Relaxed point defects in ZnTiN2 (Pna21)

Each is one defect in a periodic cell, named by the atoms that it adds and removes. Nearby atoms may have rearranged, and its site needn't be the most stable one. Unless it was free, the lattice is the bulk crystal's, which may come from another functional.

Bi in place of one Ti atom (BiN32Ti15Zn16, charge +1), loosely relaxed in r2SCAN:
64
Lattice="-5.6532 -6.5248 5.1886 5.6532 -6.5248 5.1886 -5.6532 6.5248 5.1886" pbc="T T T"
Zn -0.482 -0.823 2.6
N -2.357 2.379 3.162
N 0.41 -2.514 3.287
N -2.421 -0.764 3.282
Zn -5.171 -5.772 5.172
Zn 0.5 -5.707 5.194
Zn -2.272 -4.133 5.18
Zn 3.256 -4.107 5.18
Bi -5.167 -2.45 5.2
Ti 0.487 -2.448 5.206
Ti -2.293 -0.787 5.195
Zn -5.154 0.879 5.191
Zn -2.382 2.461 5.187
Ti -5.186 4.086 5.198
N -3.158 -2.423 5.824
N -0.473 -0.868 5.759
N -6.215 -0.731 5.82
N -6.161 5.637 5.757
N -3.246 -5.775 5.857
N 2.408 -5.788 5.887
N -6.15 -4.156 5.925
N -0.379 -4.017 5.878
N -3.23 0.739 5.866
N -6.063 2.531 5.879
Zn 2.393 -8.971 7.708
Zn -0.521 -7.281 7.713
Zn -3.318 -8.968 7.787
Ti -3.306 -5.706 7.783
Ti 2.34 -5.72 7.806
Ti -0.471 -4.083 7.8
Zn -0.48 -0.805 7.797
Ti -3.299 0.831 7.792
Ti -6.125 2.454 7.799
Ti -6.149 -4.108 7.876
Zn -3.269 -2.452 7.874
Zn -6.169 -0.762 7.867
N 0.419 -9.007 8.265
N -7.982 2.398 8.34
N -2.312 2.399 8.331
N -5.149 -5.669 8.352
N 0.492 -5.657 8.351
N -2.319 -4.159 8.35
N -5.25 -2.499 8.419
N -5.139 0.899 8.353
N -2.42 -7.268 8.459
N 0.395 -2.51 8.461
N -8.114 -0.746 8.46
N -2.41 -0.723 8.468
Ti -2.404 -7.318 10.38
Zn -5.149 -5.721 10.372
Zn -2.326 -4.089 10.377
Ti -5.181 -2.43 10.357
Ti -8.029 -0.822 10.377
Ti -2.35 -0.811 10.385
N -3.315 -8.916 10.929
N -8.992 -2.386 10.942
N -3.324 -2.394 10.88
N -6.166 -0.869 10.886
N -6.074 -4.014 10.971
N -3.249 -5.763 11.067
Ti -6.153 -4.099 12.879
Zn -3.328 -8.981 12.97
Ti -3.314 -5.689 12.989
N -5.17 -5.614 13.52

Bi in place of one Ti atom (BiN32Ti15Zn16, charge -1), loosely relaxed in r2SCAN:
64
Lattice="-5.6532 -6.5248 5.1886 5.6532 -6.5248 5.1886 -5.6532 6.5248 5.1886" pbc="T T T"
Zn -0.511 -0.825 2.606
N -2.418 2.365 3.158
N 0.402 -2.511 3.291
N -2.444 -0.787 3.311
Bi -5.153 -2.498 5.062
Zn -5.213 -5.724 5.207
Zn 0.497 -5.692 5.177
Zn -2.286 -4.068 5.218
Zn 3.304 -4.105 5.209
Ti 0.494 -2.454 5.217
Zn -5.195 0.823 5.222
Zn -2.46 2.435 5.162
Ti -5.192 4.084 5.21
Ti -2.29 -0.808 5.258
N -3.257 -5.75 5.846
N -0.435 -0.879 5.784
N -6.263 -0.745 5.841
N -6.159 5.636 5.763
N 2.39 -5.796 5.889
N -0.368 -4.021 5.899
N -3.084 -2.368 5.907
N -3.268 0.735 5.899
N -6.063 2.529 5.887
N -6.18 -4.182 6.063
N 0.361 -9.061 7.717
Zn 2.392 -8.964 7.667
Zn -0.553 -7.271 7.671
Zn -3.313 -8.96 7.805
Ti -3.304 -5.708 7.776
Ti 2.324 -5.742 7.811
Ti -0.476 -4.089 7.813
Zn -0.471 -0.791 7.815
Ti -3.317 0.854 7.809
Ti -6.136 2.458 7.807
Zn -3.32 -2.438 7.901
Zn -6.166 -0.814 7.857
Ti -6.155 -4.103 7.954
N -5.128 -5.71 8.34
N -2.321 2.417 8.338
N 0.473 -5.674 8.366
N -2.319 -4.161 8.355
N -8.146 -0.741 8.448
N -5.167 0.901 8.351
N -7.986 2.424 8.366
N -2.416 -7.261 8.467
N -5.258 -2.493 8.524
N 0.385 -2.512 8.477
N -2.402 -0.691 8.468
Zn -5.129 -5.769 10.341
Ti -2.388 -7.303 10.412
Zn -2.32 -4.097 10.374
Ti -8.059 -0.801 10.359
Ti -2.343 -0.799 10.373
Ti -5.205 -2.431 10.524
N -6.146 -4.105 10.797
N -3.275 -2.391 10.824
N -6.217 -0.801 10.826
N -3.316 -8.919 10.934
N -9.003 -2.379 10.952
N -3.259 -5.735 11.088
Ti -6.186 -4.132 12.721
Zn -3.341 -8.986 12.963
Ti -3.329 -5.665 13.004
N -5.17 -5.593 13.536

Bi in place of one Ti atom (BiN80Ti39Zn40, atomic moments summing to 0.8 μB), loosely relaxed in r2SCAN:
160
Lattice="0 13.0496 0 5.6532 6.5248 -10.3773 -11.3064 6.5248 -5.1886" pbc="T T T"
Zn -3.32 10.595 -12.977
Zn -6.143 12.235 -12.976
Zn -0.491 12.242 -12.974
Ti -3.3 13.862 -12.962
Ti -0.462 15.487 -12.958
Zn -0.475 18.772 -12.964
Ti -3.297 20.402 -12.961
Ti -6.129 22.02 -12.966
Ti -0.473 22.023 -12.968
Ti -6.155 15.445 -12.889
Zn -3.267 17.118 -12.894
Zn -6.168 18.795 -12.917
N -5.138 13.894 -12.386
N 0.508 13.92 -12.419
N -2.308 15.407 -12.396
N -5.143 20.468 -12.405
N 0.505 20.463 -12.416
N -2.322 21.968 -12.422
N -5.252 10.539 -12.297
N 0.403 10.544 -12.3
N -2.422 12.29 -12.304
N -5.247 17.066 -12.338
N 0.405 17.065 -12.291
N -2.402 18.846 -12.276
Zn -2.344 8.985 -10.381
Zn 3.257 8.955 -10.384
Ti -5.183 10.607 -10.372
Ti 0.465 10.609 -10.373
Ti -8.001 12.233 -10.391
Ti -2.359 12.224 -10.376
Ti 3.228 12.271 -10.381
Zn -5.157 13.849 -10.359
Zn 0.454 13.868 -10.381
Zn -8.013 15.497 -10.356
Zn -2.339 15.498 -10.365
Zn 3.306 15.508 -10.378
Ti -5.188 17.136 -10.4
Ti 0.463 17.134 -10.364
Ti -8.017 18.751 -10.365
Ti -2.358 18.762 -10.359
Ti 3.286 18.751 -10.372
Zn -5.161 20.392 -10.372
Zn 0.466 20.385 -10.378
Zn -7.981 22.013 -10.396
N -3.335 10.665 -9.823
N 2.312 10.664 -9.823
N -6.158 12.168 -9.821
N -0.514 12.172 -9.828
N 5.03 12.362 -9.754
N -3.346 17.187 -9.844
N 2.314 17.188 -9.828
N -6.158 18.7 -9.839
N -0.512 18.699 -9.821
N 5.135 18.672 -9.823
N 2.388 7.261 -9.706
N -6.06 9.036 -9.702
N -0.414 9.039 -9.708
N -3.227 13.795 -9.702
N 2.37 13.832 -9.705
N -6.062 15.563 -9.73
N -0.414 15.566 -9.693
N 5.236 15.582 -9.702
N -3.233 20.338 -9.702
N 5.124 8.842 -9.612
Zn -8.92 10.596 -7.867
Ti 2.332 7.339 -7.781
Ti -3.309 7.353 -7.78
Ti -6.123 8.968 -7.777
Ti -0.483 8.97 -7.781
Zn -3.314 10.6 -7.781
Zn 2.328 10.589 -7.781
Zn -6.136 12.232 -7.782
Zn -0.501 12.234 -7.788
Ti -8.952 13.855 -7.775
Ti -3.304 13.866 -7.782
Ti 2.339 13.873 -7.779
Ti -6.133 15.492 -7.797
Ti -0.482 15.495 -7.767
Zn -8.973 17.114 -7.777
Zn -3.344 17.119 -7.805
Zn 2.335 17.122 -7.787
Zn -6.154 18.765 -7.797
Zn -0.508 18.764 -7.783
Ti -8.955 20.4 -7.777
N -2.344 15.442 -7.257
N -5.16 7.396 -7.235
N 0.485 7.4 -7.242
N -7.974 8.915 -7.229
N -2.329 8.914 -7.23
N 3.29 8.897 -7.2
N -5.157 13.931 -7.241
N 0.493 13.919 -7.247
N -7.978 15.425 -7.235
N 3.326 15.434 -7.241
N 3.229 5.775 -7.125
N -5.242 10.536 -7.103
N 0.394 10.539 -7.109
N -8.074 12.28 -7.106
N -2.426 12.299 -7.103
N 3.199 12.295 -7.095
N -5.269 17.063 -7.121
N 0.401 17.071 -7.119
N -8.084 18.821 -7.114
N -2.447 18.816 -7.137
Ti 0.472 4.085 -5.191
Ti -2.37 5.705 -5.212
Zn -10.828 7.277 -5.205
Zn -5.153 7.32 -5.194
Zn 0.495 7.345 -5.21
Zn -7.911 8.93 -5.19
Zn -2.333 8.98 -5.19
Bi -10.79 10.604 -5.216
Ti -5.156 10.606 -5.178
Ti 0.47 10.603 -5.183
Ti -2.35 12.234 -5.18
Ti -7.912 12.27 -5.175
Zn 0.502 13.826 -5.218
Zn -10.811 13.916 -5.193
Zn -5.138 13.889 -5.198
Zn -7.989 15.504 -5.192
Zn -2.367 15.507 -5.227
Ti -10.835 17.132 -5.188
Ti -5.189 17.135 -5.193
Ti -8.012 18.752 -5.186
N 2.343 4.132 -4.7
N -0.519 5.666 -4.705
N -6.162 5.649 -4.64
N -3.313 10.665 -4.631
N 2.315 10.663 -4.626
N -6.08 12.202 -4.627
N -0.502 12.167 -4.635
N -0.424 15.526 -4.63
N -8.983 17.186 -4.64
N -3.34 17.189 -4.649
N -8.891 7.276 -4.52
N -3.226 7.279 -4.53
N 2.413 7.263 -4.509
N -6.004 9.02 -4.503
N -0.403 9.03 -4.516
N -8.691 10.658 -4.53
N -8.883 13.801 -4.511
N -3.22 13.81 -4.514
N 2.422 13.805 -4.513
N -6.058 15.566 -4.517
Ti -0.502 2.401 -2.72
Zn -0.525 5.767 -2.682
Zn -3.318 4.077 -2.601
Ti -3.301 7.352 -2.604
Ti -0.474 8.967 -2.592
Zn -3.314 10.598 -2.588
Zn -0.49 12.24 -2.593
Ti -3.302 13.878 -2.588
N 0.391 4.016 -2.257
N -2.321 2.398 -2.054
N 0.501 13.939 -2.054
N 0.502 7.398 -2.046
N -2.322 8.911 -2.044
N -2.424 5.782 -1.938
N 0.399 10.539 -1.927
N -2.425 12.304 -1.923
